Relaxed point defects in NbTaK2O6 (Cm)

Each is one defect in a periodic cell, named by the atoms that it adds and removes. Nearby atoms may have rearranged, and its site needn't be the most stable one. Unless it was free, the lattice is the bulk crystal's, which may come from another functional.

One Ta vacancy (K16Nb8O48Ta7, charge -5), loosely relaxed in r2SCAN:
79
Lattice="5.6601 5.6618 8.0042 5.6601 -5.6618 8.0042 5.6807 5.6618 -8.0089" pbc="T T T"
Nb 5.709 5.664 -7.917
Ta 2.845 2.836 -3.988
Ta 8.467 2.878 -3.99
O 7.17 4.119 -3.969
K 5.655 2.993 -2.107
K 8.318 5.661 -2.119
O 8.472 2.791 -1.958
Nb 5.723 0.003 0.016
O 4.193 1.4 0.033
O 7.015 1.413 0.031
O 9.843 1.427 0.012
Nb 2.872 2.811 0.019
Nb 8.546 2.854 0.017
O 9.862 4.259 0.032
Nb 5.697 5.664 -0.022
O 9.863 7.061 0.032
Nb 8.544 8.475 0.017
O 7.043 4.22 0.052
O 11.264 -0.003 1.88
O 5.596 -0.005 2.039
O 8.411 2.846 2.024
K 5.641 2.86 2.047
K 8.446 5.661 2.046
O 11.269 5.655 2.039
K 8.647 -0.001 2.15
K 2.634 0 2.168
K 11.319 2.659 2.153
K 11.318 8.663 2.154
O 9.752 -1.532 4.04
O 4.241 -1.428 4.037
O 7 -1.417 4.035
Ta 5.657 0.003 4.017
O 4.242 1.423 4.035
O 7 1.411 4.036
O 9.751 1.528 4.04
O 12.831 1.539 4.037
Ta 8.509 2.829 4.017
Ta 14.123 2.786 4.014
O 7.002 4.261 4.043
O 9.86 4.282 4.035
O 12.708 4.285 4.034
Ta 11.329 5.665 4.016
O 9.86 7.037 4.034
O 12.707 7.034 4.034
K 8.635 -0.001 5.903
K 11.316 2.667 5.898
K 5.637 -2.86 6.012
O 8.412 -2.852 6.045
O 5.591 -0.005 6.033
O 8.408 2.843 6.045
K 5.637 2.859 6.011
O 14.136 2.863 6.047
K 8.442 5.661 6.011
O 11.263 5.655 6.03
K 14.174 5.661 6.013
O 11.257 -0.003 6.181
O 7.035 -4.219 8.015
O 7.007 -1.415 8.037
Nb 5.712 0.003 8.022
O 7.004 1.413 8.04
Nb 8.534 2.856 8.025
O 7.035 4.218 8.014
O 12.676 4.245 8.035
O 15.503 4.232 8.016
O 9.852 4.258 8.038
O 9.834 -1.428 8.05
O 9.834 1.425 8.051
O 12.702 1.44 8.056
O 8.463 -2.794 10.027
K 8.498 -0.001 10.049
O 8.459 2.787 10.027
O 14.074 2.808 10.028
O 11.249 -0.004 10.078
K 11.301 2.801 10.052
O 9.869 -1.403 12.049
Ta 11.281 -0.001 12.039
O 9.866 1.398 12.048
O 12.664 1.396 12.047
O 11.246 -0.003 14.02

One Ta vacancy (K16Nb8O48Ta7, charge -4, atomic moments summing to 0.9 μB), loosely relaxed in r2SCAN:
79
Lattice="5.6601 5.6618 8.0042 5.6601 -5.6618 8.0042 5.6807 5.6618 -8.0089" pbc="T T T"
Nb 5.702 5.662 -7.913
Ta 8.485 2.87 -3.989
O 7.167 4.125 -3.972
Ta 8.481 8.456 -3.989
K 5.652 2.983 -2.095
K 8.333 5.658 -2.096
O 8.47 2.792 -1.964
Nb 5.725 0.002 0.016
O 4.19 1.403 0.033
O 7.015 1.413 0.03
O 9.844 1.425 0.009
Nb 2.871 2.808 0.017
Nb 8.543 2.858 0.019
O 9.861 4.258 0.031
Nb 5.691 5.662 -0.029
O 9.861 7.064 0.032
Nb 8.54 8.468 0.02
O 7.041 4.22 0.052
O 11.271 -0.003 1.886
O 5.595 -0.005 2.041
O 8.411 2.844 2.026
K 5.645 2.852 2.04
K 8.452 5.658 2.041
O 11.271 5.656 2.042
K 2.652 -0.004 2.146
K 8.636 0.003 2.143
K 11.309 2.674 2.141
K 11.315 8.649 2.141
Ta 8.5 -2.82 4.018
O 9.76 -1.529 4.038
O 4.235 -1.425 4.037
O 6.999 -1.419 4.036
Ta 5.659 0.003 4.017
O 4.235 1.422 4.035
O 6.998 1.413 4.036
O 9.758 1.527 4.038
O 12.827 1.532 4.035
Ta 8.504 2.822 4.018
O 7.006 4.263 4.043
O 9.862 4.278 4.035
O 12.707 4.278 4.035
Ta 11.314 5.664 4.016
O 9.863 7.044 4.034
O 12.705 7.041 4.034
K 8.625 0.002 5.912
K 11.306 2.677 5.91
K 5.635 -2.851 6.019
O 8.413 -2.85 6.042
O 5.59 -0.005 6.031
O 8.408 2.842 6.044
K 5.64 2.85 6.018
O 14.134 2.861 6.039
K 8.449 5.658 6.015
O 11.266 5.656 6.027
K 14.168 5.664 6.02
O 11.262 -0.004 6.175
O 7.033 -4.22 8.016
O 7.008 -1.417 8.04
Nb 5.714 0.002 8.022
O 7.004 1.413 8.042
Nb 8.533 2.858 8.022
O 7.032 4.219 8.014
O 12.679 4.244 8.033
O 15.503 4.233 8.013
O 9.851 4.257 8.039
O 9.834 -1.428 8.056
O 9.834 1.424 8.055
O 12.702 1.441 8.056
O 8.459 -2.797 10.035
K 8.492 0.002 10.042
O 8.457 2.789 10.034
K 11.299 2.809 10.045
O 14.076 2.812 10.032
O 11.251 -0.003 10.082
O 9.865 -1.398 12.049
Ta 11.291 -0.001 12.035
O 9.865 1.397 12.049
O 12.668 1.397 12.047
O 11.248 -0.003 14.013

One Nb vacancy (K16Nb7O48Ta8, charge -5), loosely relaxed in r2SCAN:
79
Lattice="5.6601 5.6618 8.0042 5.6601 -5.6618 8.0042 5.6807 5.6618 -8.0089" pbc="T T T"
Ta 2.836 2.824 -3.985
Ta 8.509 2.847 -3.989
O 7.064 4.228 -4.009
Ta 8.505 8.484 -3.99
O 8.465 2.806 -2.014
K 5.644 2.998 -1.876
K 8.308 5.663 -1.876
Nb 5.693 0.005 0.01
Nb 11.293 0 0.025
O 4.2 1.378 0.031
O 7.034 1.38 0.03
O 9.869 1.393 0.033
Nb 2.874 2.838 0.012
Nb 8.457 2.919 0.01
O 7.123 4.13 0.032
O 9.901 4.25 0.028
O 9.901 7.072 0.027
Nb 8.452 8.411 0.01
K 5.638 2.99 1.919
K 8.31 5.663 1.917
K 2.77 0.001 2.005
K 8.502 0.001 2.003
O 11.284 0 2.028
K 11.308 2.804 1.998
K 11.307 8.521 1.999
O 5.603 -0.006 2.053
O 8.456 2.809 2.067
O 11.268 5.657 2.052
O 4.201 -1.413 4.032
O 7.026 -1.409 4.032
O 9.853 -1.431 4.001
Ta 5.669 0.006 4.016
O 4.202 1.411 4.03
O 7.024 1.407 4.032
O 9.854 1.431 4
O 12.723 1.435 3.995
Ta 8.5 2.845 4.019
O 9.87 4.25 4.032
O 12.697 4.253 4.03
Ta 11.34 5.668 4.013
O 9.871 7.072 4.032
O 12.695 7.069 4.031
Ta 11.33 0.001 4.073
O 7.05 4.23 4.06
O 11.288 0 5.869
O 8.427 -2.841 5.996
O 5.592 -0.004 6.011
O 8.423 2.835 5.996
O 14.129 2.85 5.991
K 8.435 5.663 6.048
O 11.268 5.656 6.01
K 14.168 5.662 6.046
K 5.633 -2.859 6.053
K 8.64 0.001 6.135
K 11.304 2.666 6.128
K 5.633 2.86 6.052
O 7.001 -4.244 8.042
O 9.747 -1.502 8.04
O 6.99 -1.415 8.035
Nb 5.684 0.005 8.016
O 6.99 1.412 8.036
O 9.745 1.501 8.04
O 12.785 1.529 8.037
Nb 8.539 2.831 8.017
O 6.998 4.24 8.041
O 9.859 4.282 8.035
O 12.696 4.279 8.033
O 15.532 4.267 8.039
K 8.623 0.001 9.922
K 11.299 2.674 9.924
O 8.425 -2.838 10.071
O 8.42 2.833 10.072
O 14.12 2.848 10.072
O 11.278 0 10.191
Ta 11.318 0.001 11.993
O 9.845 -1.43 12.062
O 9.845 1.43 12.063
O 12.71 1.433 12.065
O 11.268 -0.001 14.054

One interstitial O atom (K16Nb8O49Ta8, charge -2), loosely relaxed in r2SCAN:
81
Lattice="5.6601 5.6618 8.0042 5.6601 -5.6618 8.0042 5.6807 5.6618 -8.0089" pbc="T T T"
O 7.029 4.23 -3.971
K 5.693 2.882 -2.149
O 2.829 2.765 -1.966
O 8.475 2.839 -1.999
K 8.463 5.649 -1.928
Nb 11.318 0 0.012
Nb 5.347 0.18 0.022
O 3.383 0.621 0.024
O 7.176 1.313 0.026
O 9.863 1.402 0.028
O 4.944 2.14 0.025
Nb 2.98 2.581 0.022
Nb 8.402 2.736 0.016
O 7.015 4.212 0.03
O 9.882 4.238 0.027
Nb 11.305 5.574 0.012
O 9.894 7.056 0.028
O 5.571 0.038 2.027
K 8.425 -0.039 1.988
O 2.823 2.766 2.033
K 11.303 2.82 1.99
K 8.457 5.649 1.971
K 11.27 8.459 1.972
O 11.264 -0.022 2.062
O 8.469 2.839 2.057
O 11.301 5.655 2.075
K 2.696 -0.105 2.216
K 5.687 2.884 2.198
O 4.208 -1.436 4.031
O 7.027 -1.435 4.023
O 9.849 -1.423 4.041
Ta 5.603 -0.03 4.03
Ta 11.292 -0.015 4.018
O 7.044 1.39 4.02
O 9.857 1.397 4.031
O 12.687 1.408 4.028
Ta 8.46 2.778 4.019
Ta 14.129 2.815 4.026
O 7.018 4.23 4.025
O 9.879 4.225 4.031
O 12.697 4.227 4.036
Ta 11.273 5.632 4.012
O 9.861 7.058 4.011
O 12.715 7.052 4.04
Ta 14.13 8.439 4.021
O 4.191 1.396 4.052
K 8.363 5.557 5.836
O 5.626 -0.005 5.986
O 11.284 0.007 6.009
O 8.442 2.815 6.003
O 14.122 2.812 5.987
O 11.235 5.7 6.042
K 5.63 -2.842 6.061
K 8.424 -0.052 6.061
K 5.595 2.797 6.078
K 11.288 2.833 6.056
K 14.089 5.622 6.06
O 6.854 -4.164 8.036
O 7.014 -1.419 8.035
O 9.787 -1.3 8.034
Nb 11.232 -0.066 8.02
O 7.045 1.425 8.035
O 9.864 1.404 8.034
O 12.713 1.392 8.034
Nb 8.462 2.81 8.022
Nb 14.048 2.852 8.018
O 9.946 4.1 8.034
O 12.716 4.216 8.032
O 15.54 4.236 8.032
O 7.037 4.251 8.035
K 8.417 -0.05 9.997
K 11.282 2.833 10
O 11.277 0.008 10.061
O 8.437 2.814 10.068
O 14.116 2.813 10.076
O 9.838 -1.421 12.026
Ta 11.282 -0.013 12.026
O 9.847 1.397 12.038
O 12.678 1.408 12.037
Ta 14.119 2.815 12.018
O 11.249 -0.023 14.006

One interstitial K atom (K17Nb8O48Ta8, charge +1), loosely relaxed in r2SCAN:
81
Lattice="5.6601 5.6618 8.0042 5.6601 -5.6618 8.0042 5.6807 5.6618 -8.0089" pbc="T T T"
O 7.101 6.988 -4.075
O 6.93 4.142 -3.861
K 5.664 2.814 -2.003
O 8.486 2.808 -1.989
K 8.493 5.644 -2.03
O 4.304 1.545 -0.134
O 7.073 1.37 -0.032
O 9.887 1.422 0.006
Nb 8.567 2.826 -0.003
O 7.009 4.207 0.012
O 9.836 4.247 0.03
Nb 5.738 5.651 -0.013
O 9.87 7.062 0.01
Nb 8.554 8.472 -0.003
O 1.433 1.293 0.131
K 1.967 -0.871 1.995
O 5.826 -0.012 2.045
K 8.482 -0.019 2.013
K 3.622 0.784 1.981
O 8.433 2.796 2.036
K 11.345 2.79 2.013
K 5.727 2.886 2.011
K 8.489 5.645 2.013
O 11.279 5.634 2.034
K 11.228 8.385 2.018
O 11.088 -0.043 2.062
O 4.117 -1.38 3.914
Ta 5.73 -0.015 4.047
Ta 11.281 -0.013 4.029
Ta 8.518 2.828 3.991
Ta 14.166 2.873 4.039
O 7.03 4.227 4.029
O 9.858 4.227 4.012
O 12.678 4.211 4.05
Ta 5.679 5.644 3.981
Ta 11.336 5.646 4.002
O 9.868 7.06 4.028
Ta 14.193 8.427 4.034
Ta 8.494 8.465 3.993
O 7.011 -1.461 4.053
O 9.814 -1.433 4.07
O 7.073 1.383 4.079
O 9.879 1.423 4.054
O 4.286 1.503 4.135
O 12.706 7.008 4.075
K 5.642 -2.847 6.009
O 8.374 -2.849 6.008
O 5.588 -0.071 6.015
K 8.481 -0.006 6.004
O 11.262 0.023 6.022
K 5.642 2.803 5.997
O 8.474 2.822 6.017
K 11.322 2.806 5.997
O 14.063 2.807 6.013
K 8.482 5.649 6.028
O 11.245 5.585 6.014
K 14.153 5.646 6.006
Nb 8.544 -2.774 7.947
O 6.861 4.11 7.878
Nb 5.668 5.657 7.94
O 6.97 -1.479 8.008
O 9.812 -1.352 7.979
Nb 5.703 -0.018 8.013
O 7.032 1.347 7.989
O 9.891 1.435 7.995
O 12.695 1.388 8.032
Nb 8.559 2.776 7.961
O 12.643 4.181 7.989
O 15.452 4.256 7.986
Nb 11.433 5.64 7.962
O 9.732 4.314 8.156
K 8.476 -0.024 10.022
O 11.253 -0.02 10.038
K 11.296 2.829 10.018
O 14.095 2.816 10.036
O 8.454 -2.662 10.055
O 8.408 2.579 10.062
O 12.698 1.387 12.017
O 9.852 -1.384 12.076
O 9.888 1.417 12.064
O 11.255 0.038 14.012

One interstitial Ta atom (K16Nb8O48Ta9, charge +5), loosely relaxed in r2SCAN:
81
Lattice="5.6601 5.6618 8.0042 5.6601 -5.6618 8.0042 5.6807 5.6618 -8.0089" pbc="T T T"
O 7.075 4.3 -4.031
K 8.229 5.933 -2.106
O 2.911 2.792 -1.998
K 5.648 2.86 -2.029
O 8.444 3.079 -1.946
Ta 10.235 3.888 -1.52
O 10.046 2.124 -0.359
O 9.418 4.702 -0.104
O 1.441 1.328 0.005
Nb 2.957 2.774 -0.014
O 7.052 7.018 0.03
O 7.136 1.273 0.074
O 4.3 1.486 0.084
O 6.847 4.113 0.062
O 9.981 7.253 0.062
Nb 8.224 2.765 0.226
Nb 11.358 5.9 0.22
K 2.791 0.024 2.048
O 11.196 0.076 1.985
K 11.305 2.829 1.999
O 5.563 -0.072 2.087
K 8.479 -0.032 2.091
K 5.574 2.807 2.084
O 8.504 2.814 2.075
O 11.315 5.621 2.071
K 8.463 5.682 2.055
K 11.334 8.562 2.077
Ta 5.688 5.567 3.924
O 7.14 6.928 3.87
Ta 8.593 8.487 3.936
O 9.896 -1.422 3.984
Ta 5.716 0.023 3.997
Ta 11.34 0.014 3.955
O 4.153 1.39 3.983
O 12.644 1.464 3.98
O 7.03 4.165 4.001
O 9.939 7.078 3.99
Ta 14.121 8.406 3.987
O 7.036 -1.435 4.089
O 7.029 1.389 4.09
O 9.833 1.411 4.056
Ta 8.532 2.822 4.113
O 9.885 4.244 4.073
O 12.71 4.285 4.053
Ta 11.326 5.618 4.111
O 12.735 7.093 4.079
O 4.321 -1.541 4.457
K 6.24 -3.431 5.777
K 8.462 -0.051 6.011
O 11.238 -0.005 6.011
K 5.615 2.829 5.984
K 11.337 2.802 6.002
O 14.098 2.874 6.022
O 5.62 5.543 6.022
K 8.508 5.633 5.983
K 14.195 5.685 5.998
O 5.365 0.019 6.063
O 8.449 2.848 6.068
O 11.282 5.679 6.068
O 6.318 -1.58 7.657
O 9.667 -1.317 8.03
Nb 11.341 0.045 7.973
Nb 8.569 2.82 8.036
Nb 14.2 2.931 7.975
O 9.795 4.324 8.035
O 15.418 4.409 8.028
Nb 11.296 5.547 8.039
Nb 5.777 5.597 7.994
O 7.146 1.357 8.081
O 9.892 1.478 8.061
O 6.966 4.165 8.084
O 12.608 4.188 8.061
O 8.344 -2.771 10.002
O 11.219 -0.052 10.017
O 14.12 2.861 10.018
K 8.502 -0.012 10.078
K 11.352 2.777 10.084
O 8.53 2.907 10.09
Ta 8.484 -2.824 11.96
O 9.855 -1.449 12.002
O 9.876 1.416 12.083

One interstitial Nb atom (K16Nb9O48Ta8, charge +5), loosely relaxed in r2SCAN:
81
Lattice="5.6601 5.6618 8.0042 5.6601 -5.6618 8.0042 5.6807 5.6618 -8.0089" pbc="T T T"
O 7.07 4.297 -4.031
K 8.233 5.93 -2.1
O 2.91 2.797 -1.999
K 5.644 2.859 -2.024
O 8.431 3.072 -1.949
Nb 10.228 3.887 -1.544
O 10.034 2.092 -0.343
O 9.432 4.69 -0.09
O 1.441 1.327 0.007
Nb 2.953 2.777 -0.008
O 7.051 7.021 0.029
O 7.129 1.278 0.075
O 4.293 1.484 0.082
O 6.861 4.12 0.058
O 9.973 7.24 0.053
Nb 8.231 2.758 0.229
Nb 11.37 5.893 0.221
K 2.792 0.025 2.049
O 11.196 0.075 1.985
K 11.307 2.827 2.002
O 5.566 -0.065 2.083
K 8.482 -0.036 2.088
K 5.572 2.812 2.081
O 8.502 2.814 2.077
O 11.312 5.625 2.074
K 8.461 5.685 2.058
K 11.328 8.56 2.073
Ta 5.69 5.568 3.932
O 7.137 6.933 3.875
Ta 8.593 8.485 3.94
O 9.893 -1.421 3.983
Ta 5.719 0.026 3.985
Ta 11.34 0.013 3.964
O 4.156 1.394 3.986
O 12.646 1.462 3.981
O 7.03 4.168 3.999
O 9.935 7.078 3.991
Ta 14.117 8.405 3.975
O 7.03 -1.434 4.089
O 7.029 1.393 4.087
O 9.832 1.411 4.057
Ta 8.534 2.822 4.111
O 9.883 4.243 4.072
O 12.709 4.286 4.053
Ta 11.327 5.617 4.108
O 12.73 7.092 4.077
O 4.299 -1.52 4.423
K 6.24 -3.429 5.79
K 8.464 -0.051 6.011
O 11.239 -0.005 6.009
K 5.615 2.83 5.986
K 11.34 2.8 6.002
O 14.096 2.874 6.02
O 5.62 5.543 6.018
K 8.508 5.636 5.985
K 14.195 5.683 6.001
O 5.378 0.023 6.063
O 8.447 2.851 6.067
O 11.28 5.68 6.067
O 6.357 -1.569 7.68
O 9.675 -1.318 8.03
Nb 11.342 0.043 7.981
Nb 8.569 2.822 8.029
Nb 14.201 2.924 7.98
O 9.795 4.322 8.038
O 15.422 4.401 8.026
Nb 11.297 5.547 8.032
Nb 5.775 5.597 8.001
O 7.146 1.362 8.083
O 9.89 1.478 8.056
O 6.966 4.167 8.084
O 12.61 4.192 8.059
O 8.346 -2.771 10.003
O 11.221 -0.047 10.017
O 14.119 2.859 10.017
K 8.505 -0.014 10.078
K 11.352 2.778 10.082
O 8.524 2.902 10.084
Ta 8.485 -2.825 11.966
O 9.854 -1.446 12.002
O 9.874 1.424 12.085

One interstitial Nb atom (K16Nb9O48Ta8, charge +4, atomic moments summing to 0.9 μB), loosely relaxed in r2SCAN:
81
Lattice="5.6601 5.6618 8.0042 5.6601 -5.6618 8.0042 5.6807 5.6618 -8.0089" pbc="T T T"
O 7.071 4.298 -4.035
K 8.262 5.905 -2.074
O 2.923 2.801 -2
K 5.648 2.858 -2.021
O 8.381 2.998 -1.98
Nb 10.208 3.784 -1.496
O 10.056 1.961 -0.309
O 1.449 1.325 0.004
Nb 2.93 2.794 -0.014
O 9.471 4.671 0.003
O 7.106 1.324 0.086
O 4.269 1.483 0.086
O 6.852 4.144 0.06
O 9.97 7.255 0.064
Nb 8.283 2.815 0.192
Nb 11.361 5.87 0.186
K 2.793 0.024 2.039
O 11.203 0.08 1.991
K 11.302 2.834 2.008
O 5.559 -0.072 2.102
K 8.474 -0.02 2.08
K 5.586 2.803 2.069
O 8.493 2.796 2.083
O 11.319 5.631 2.065
K 8.46 5.695 2.063
K 11.336 8.558 2.058
Ta 5.687 5.573 3.925
O 7.141 6.936 3.868
Ta 8.594 8.493 3.934
O 9.897 -1.416 3.982
Ta 5.705 0.008 4.024
Ta 11.345 0.015 3.958
O 4.152 1.392 3.992
O 12.655 1.459 3.994
O 7.029 4.169 3.991
O 9.935 7.083 3.986
Ta 14.123 8.405 3.976
O 7.035 -1.439 4.09
O 7.021 1.381 4.1
O 9.839 1.411 4.062
Ta 8.527 2.818 4.087
O 9.882 4.246 4.069
O 12.709 4.281 4.057
Ta 11.329 5.622 4.096
O 12.728 7.085 4.054
O 4.283 -1.536 4.428
K 6.255 -3.417 5.774
K 8.461 -0.043 6.012
O 11.243 0.001 6.01
K 5.618 2.831 5.99
K 11.333 2.817 6.006
O 14.098 2.874 6.021
O 5.627 5.544 6.007
K 8.512 5.637 5.987
K 14.187 5.697 6.004
O 5.371 0.009 6.079
O 8.435 2.855 6.058
O 11.28 5.689 6.062
O 6.401 -1.6 7.705
O 9.678 -1.315 8.031
Nb 11.335 0.052 7.973
O 12.709 1.38 8.034
O 9.882 1.484 8.05
Nb 8.563 2.848 8.019
Nb 14.198 2.919 7.974
O 9.808 4.322 8.031
O 15.419 4.412 8.025
Nb 5.749 5.625 7.986
Nb 11.323 5.593 8.043
O 7.135 1.36 8.066
O 6.961 4.185 8.074
O 12.619 4.213 8.061
O 8.344 -2.768 10.009
O 11.217 -0.039 10.017
O 14.118 2.871 10.021
K 8.495 -0.004 10.066
K 11.346 2.79 10.073
O 8.508 2.9 10.076
Ta 8.487 -2.825 11.964
O 9.857 -1.447 11.999
O 9.877 1.411 12.068

O in place of one K atom (K15Nb8O49Ta8, charge +1), loosely relaxed in r2SCAN:
80
Lattice="5.6601 5.6618 8.0042 5.6601 -5.6618 8.0042 5.6807 5.6618 -8.0089" pbc="T T T"
Ta 8.533 2.861 -3.963
O 7.043 4.245 -3.975
Ta 5.659 5.592 -3.976
O 4.208 4.194 -3.948
O 8.933 6.778 -3.184
O 8.433 2.797 -1.976
K 5.676 2.826 -1.947
Nb 0.035 -0.011 0.022
Nb 5.717 -0.002 0.011
O 7.002 1.407 0.047
O 9.841 1.412 0.04
Nb 2.879 2.826 0.013
Nb 8.552 2.861 -0.007
Nb 5.754 5.653 -0.017
O 9.861 7.075 0.026
Nb 8.557 8.458 0.032
O 4.167 1.398 0.073
O 6.999 4.213 0.069
O 9.861 4.236 0.061
K 2.798 -0.024 2.03
K 8.502 -0.003 2.005
K 5.657 2.828 2.019
K 11.269 2.823 1.994
K 8.473 5.631 2.003
K 11.336 8.479 2.01
O 5.601 -0.021 2.092
O 11.25 -0.035 2.066
O 8.422 2.813 2.064
O 11.26 5.654 2.066
O 7.09 -1.492 4.045
O 4.241 -1.447 4.03
Ta 5.787 -0.165 4.034
O 4.308 1.403 3.957
O 9.835 1.383 4.047
O 12.545 1.476 3.987
Ta 8.494 2.848 4.017
Ta 14.045 2.967 4.025
O 9.854 4.222 4.048
Ta 11.323 5.705 4.003
O 12.693 7.06 4.048
Ta 8.534 8.42 4.025
O 7.019 1.363 4.051
O 7.004 4.219 4.051
O 12.663 4.245 4.051
O 9.871 7.033 4.069
O 8.435 -2.862 6.042
O 5.628 -0.032 6.01
O 11.233 -0.026 6.035
K 5.646 2.821 6.049
O 8.415 2.808 6.038
O 11.263 5.639 6.04
K 5.636 -2.874 6.065
K 8.5 -0.012 6.067
K 11.28 2.816 6.061
O 14.037 2.994 6.08
K 8.465 5.628 6.06
K 14.151 5.704 6.066
Nb 5.685 -0.014 7.985
O 6.992 1.395 8.047
Nb 8.541 2.817 8.031
O 6.998 -4.259 8.069
O 6.998 -1.433 8.06
O 9.834 -1.434 8.064
O 9.842 1.398 8.051
O 12.669 1.42 8.064
O 6.995 4.229 8.051
O 9.828 4.238 8.059
O 12.66 4.235 8.098
O 15.501 4.235 8.073
K 8.474 0.026 10.01
K 11.298 2.782 10.016
O 8.415 -2.859 10.111
O 11.253 -0.022 10.075
O 8.417 2.816 10.079
O 14.111 2.787 10.085
Ta 11.317 0.002 12.018
O 9.824 -1.44 12.069
O 9.853 1.408 12.057
O 12.703 1.383 12.061
O 11.242 -0.024 14.044

O in place of one K atom (K15Nb8O49Ta8, charge -1), loosely relaxed in r2SCAN:
80
Lattice="5.6601 5.6618 8.0042 5.6601 -5.6618 8.0042 5.6807 5.6618 -8.0089" pbc="T T T"
Ta 2.849 2.839 -3.957
O 7.033 4.23 -3.962
Ta 5.713 5.661 -4.011
K 5.68 2.832 -1.98
O 8.434 2.823 -1.975
K 8.495 5.647 -1.98
Nb 5.686 -0.007 0.041
O 7.019 1.398 0.043
O 9.828 1.38 0.03
O 4.288 1.511 -0.012
Nb 8.544 2.811 0.025
O 7.008 4.248 0.047
O 9.853 4.226 0.043
O 9.877 7.084 0.041
Nb 8.545 8.474 0.026
Nb 11.352 11.254 0.049
Nb 2.956 2.87 0.054
O 1.889 0.451 0.376
K 8.462 -0.008 2.046
K 5.672 2.827 2.045
K 8.489 5.647 2.039
O 5.611 -0.011 2.052
O 11.172 -0.015 2.065
O 8.434 2.813 2.06
K 11.291 2.851 2.092
O 11.266 5.641 2.058
K 11.309 8.453 2.068
Ta 2.84 -2.8 4.013
O 7.025 -1.419 4.04
Ta 5.645 -0.004 4.005
O 7.02 1.397 4.04
O 12.694 1.423 4.04
Ta 2.842 2.796 4.012
Ta 8.508 2.817 4.046
O 9.861 4.231 4.044
O 12.707 4.239 4.04
Ta 5.664 5.661 4.023
Ta 11.356 5.659 4.034
O 9.863 7.073 4.041
O 12.699 7.064 4.044
O 4.208 -1.44 4.06
O 9.868 -1.429 4.064
O 4.205 1.418 4.063
O 9.869 1.41 4.051
O 7.029 4.245 4.051
K 5.631 -2.826 6.01
O 8.435 -2.843 6.041
O 5.586 -0.021 6.031
K 8.486 0.011 6.024
O 11.288 0.001 6.026
K 5.635 2.79 6.006
O 8.438 2.803 6.028
K 11.305 2.836 6.037
O 14.103 2.82 6.035
O 11.268 5.643 6.027
K 8.505 5.651 5.985
K 14.145 5.654 6.029
O 7.029 -1.431 8.041
O 9.837 -1.358 8.038
Nb 5.723 -0.023 8.024
Nb 11.365 0.043 8.008
O 7.074 1.307 8.047
O 9.892 1.431 8.048
O 6.853 3.934 8.033
O 12.671 4.237 8.045
O 15.52 4.246 8.046
O 9.806 4.276 8.023
O 6.829 -3.938 8.11
O 12.711 1.423 8.054
Nb 8.482 2.883 8.058
K 11.296 2.838 10.04
O 8.476 -2.785 10.061
K 8.484 0.011 10.059
O 11.269 -0.005 10.075
O 8.445 2.764 10.071
O 14.102 2.829 10.06
O 9.862 -1.425 12.081
O 9.861 1.409 12.079
O 12.689 1.406 12.052
O 11.325 0.004 14.089

O in place of one K atom (K15Nb8O49Ta8, charge -3), loosely relaxed in r2SCAN:
80
Lattice="5.6601 5.6618 8.0042 5.6601 -5.6618 8.0042 5.6807 5.6618 -8.0089" pbc="T T T"
Nb 5.724 5.645 -7.905
Ta 2.888 2.868 -4.019
O 7.039 4.209 -3.978
Ta 8.504 8.443 -4
Ta 5.778 5.672 -3.682
K 5.69 2.665 -1.996
O 8.458 2.779 -1.993
O 6.754 6.246 -2.022
Nb 5.799 5.662 -0.375
Nb 5.728 0.012 0.037
O 4.198 1.393 0.02
O 7.033 1.424 0.042
O 9.857 1.436 0.019
Nb 2.913 2.874 0.008
Nb 8.559 2.863 -0.024
O 7.016 4.212 0.014
O 9.897 7.085 0.043
Nb 8.512 8.426 -0.025
O 9.872 4.246 0.052
K 2.793 0.004 2.03
O 5.6 -0.004 2.041
K 8.548 -0.003 2.032
O 11.325 0.005 2.039
K 11.335 2.803 2.007
K 5.665 2.883 2.015
K 8.442 5.668 2
O 11.271 5.656 2.033
K 11.333 8.524 2.02
O 8.47 2.801 2.053
O 12.724 1.497 3.82
O 9.884 -1.448 3.872
Ta 2.855 -2.808 4.03
O 4.21 -1.424 4.003
O 7.021 -1.404 4.025
Ta 5.642 0.005 4.031
O 4.23 1.43 4.002
O 7.04 1.401 4.024
Ta 8.525 2.826 4.011
O 7.079 4.223 4.039
O 9.887 4.231 4.024
O 12.719 4.274 4.011
Ta 5.684 5.656 3.971
Ta 11.361 5.667 3.998
O 9.88 7.063 4.024
O 12.718 7.068 4.008
O 9.927 1.414 4.129
K 5.682 -2.869 6.025
O 8.481 -2.787 6.016
O 10.571 -0.646 5.988
O 5.591 -0.004 6.016
K 8.278 0.044 6.014
O 8.433 2.833 6.021
K 5.631 2.866 6.021
O 14.116 2.886 6.007
K 11.342 2.954 6.012
K 14.211 5.642 6.021
K 8.456 5.684 6.022
O 11.283 5.65 6.013
O 9.913 1.399 7.918
O 7.034 -4.238 8.031
O 7.006 -1.409 8.026
Nb 5.671 0.009 8.008
O 7.027 1.401 8.037
Nb 8.562 2.82 8.011
O 7.06 4.213 8.039
O 9.873 4.232 8.034
O 15.529 4.248 8.038
O 12.706 4.282 8.036
O 9.875 -1.436 8.147
O 12.697 1.513 8.184
O 8.47 -2.793 10.039
K 8.55 -0.002 10.009
O 8.469 2.792 10.041
K 11.328 2.791 10.029
O 14.109 2.837 10.041
O 11.316 0.009 10.085
O 9.874 -1.417 12.039
O 9.865 1.437 12.053
O 12.716 1.417 12.056
O 11.293 -0.008 14.049
